Relaxed surfaces of ZrMoN (P4/nmm)

Miller indices refer to the conventional cell with roughly a = 3.2 Å, c = 7.8 Å. A slab's termination, or an adsorbate's site, needn't be the most stable one. Unless it was free, the lattice is the bulk crystal's, which may come from another functional.

A (001) slab (2 Mo, 2 N and 2 Zr atoms), relaxed in RPBE:
6
Lattice="3.2407 0 0 0 3.2407 0 0 0 20.7289" pbc="T T F"
N 0.81 0.81 7.474
Zr 2.431 2.431 7.734
Mo 0.81 0.81 9.701
Mo 2.431 2.431 11.028
Zr 0.81 0.81 12.995
N 2.431 2.431 13.255

A (001) slab with Cl added as an adsorbate (1 Cl, 8 Mo, 8 N and 8 Zr atoms), relaxed in RPBE with the first 12 atoms held:
25
Lattice="6.4813 0 0 0 6.4813 0 0 0 20.7289" pbc="T T F"
N 0.81 0.81 6.224
N 4.051 0.81 6.224
N 0.81 4.051 6.224
N 4.051 4.051 6.224
Zr 2.431 2.431 6.484
Zr 5.671 2.431 6.484
Zr 2.431 5.671 6.484
Zr 5.671 5.671 6.484
Mo 0.81 0.81 8.451
Mo 4.051 0.81 8.451
Mo 0.81 4.051 8.451
Mo 4.051 4.051 8.451
Mo 2.426 2.435 9.763
Mo 5.675 2.435 9.763
Mo 2.426 5.667 9.763
Mo 5.675 5.667 9.763
Zr 0.81 0.81 11.745
Zr 4.051 0.81 11.716
Zr 4.051 4.051 11.745
N 2.433 2.428 11.944
N 5.669 2.428 11.944
N 2.433 5.674 11.944
N 5.669 5.674 11.944
Zr 0.81 4.051 12.103
Cl 0.81 4.051 14.56

A (001) slab with Cl added as an adsorbate (1 Cl, 8 Mo, 8 N and 8 Zr atoms), relaxed in RPBE with the first 12 atoms held:
25
Lattice="6.4813 0 0 0 6.4813 0 0 0 20.7289" pbc="T T F"
N 0.81 0.81 6.224
N 4.051 0.81 6.224
N 0.81 4.051 6.224
N 4.051 4.051 6.224
Zr 2.431 2.431 6.484
Zr 5.671 2.431 6.484
Zr 2.431 5.671 6.484
Zr 5.671 5.671 6.484
Mo 0.81 0.81 8.451
Mo 4.051 0.81 8.451
Mo 0.81 4.051 8.451
Mo 4.051 4.051 8.451
Mo 2.426 5.671 9.728
Mo 5.676 5.671 9.728
Mo 2.426 2.431 9.784
Mo 5.676 2.431 9.784
Zr 4.051 0.833 11.724
Zr 4.051 4.028 11.724
N 2.484 5.671 11.818
N 5.618 5.671 11.818
Zr 0.81 0.794 11.933
Zr 0.81 4.067 11.933
N 2.415 2.431 12.039
N 5.687 2.431 12.039
Cl 0.81 5.671 14.249

A (001) slab (8 Mo, 8 N and 8 Zr atoms), relaxed in RPBE with the first 12 atoms held:
24
Lattice="6.4813 0 0 0 6.4813 0 0 0 20.7289" pbc="T T F"
N 0.81 0.81 6.224
N 4.051 0.81 6.224
N 0.81 4.051 6.224
N 4.051 4.051 6.224
Zr 2.431 2.431 6.484
Zr 5.671 2.431 6.484
Zr 2.431 5.671 6.484
Zr 5.671 5.671 6.484
Mo 0.81 0.81 8.451
Mo 4.051 0.81 8.451
Mo 0.81 4.051 8.451
Mo 4.051 4.051 8.451
Mo 2.43 2.431 9.779
Mo 5.672 2.431 9.779
Mo 2.43 5.671 9.779
Mo 5.672 5.671 9.779
Zr 0.81 0.81 11.747
Zr 4.051 0.81 11.746
Zr 0.81 4.051 11.748
Zr 4.051 4.051 11.747
N 2.431 2.43 12.008
N 5.671 2.43 12.008
N 2.431 5.672 12.008
N 5.671 5.672 12.008
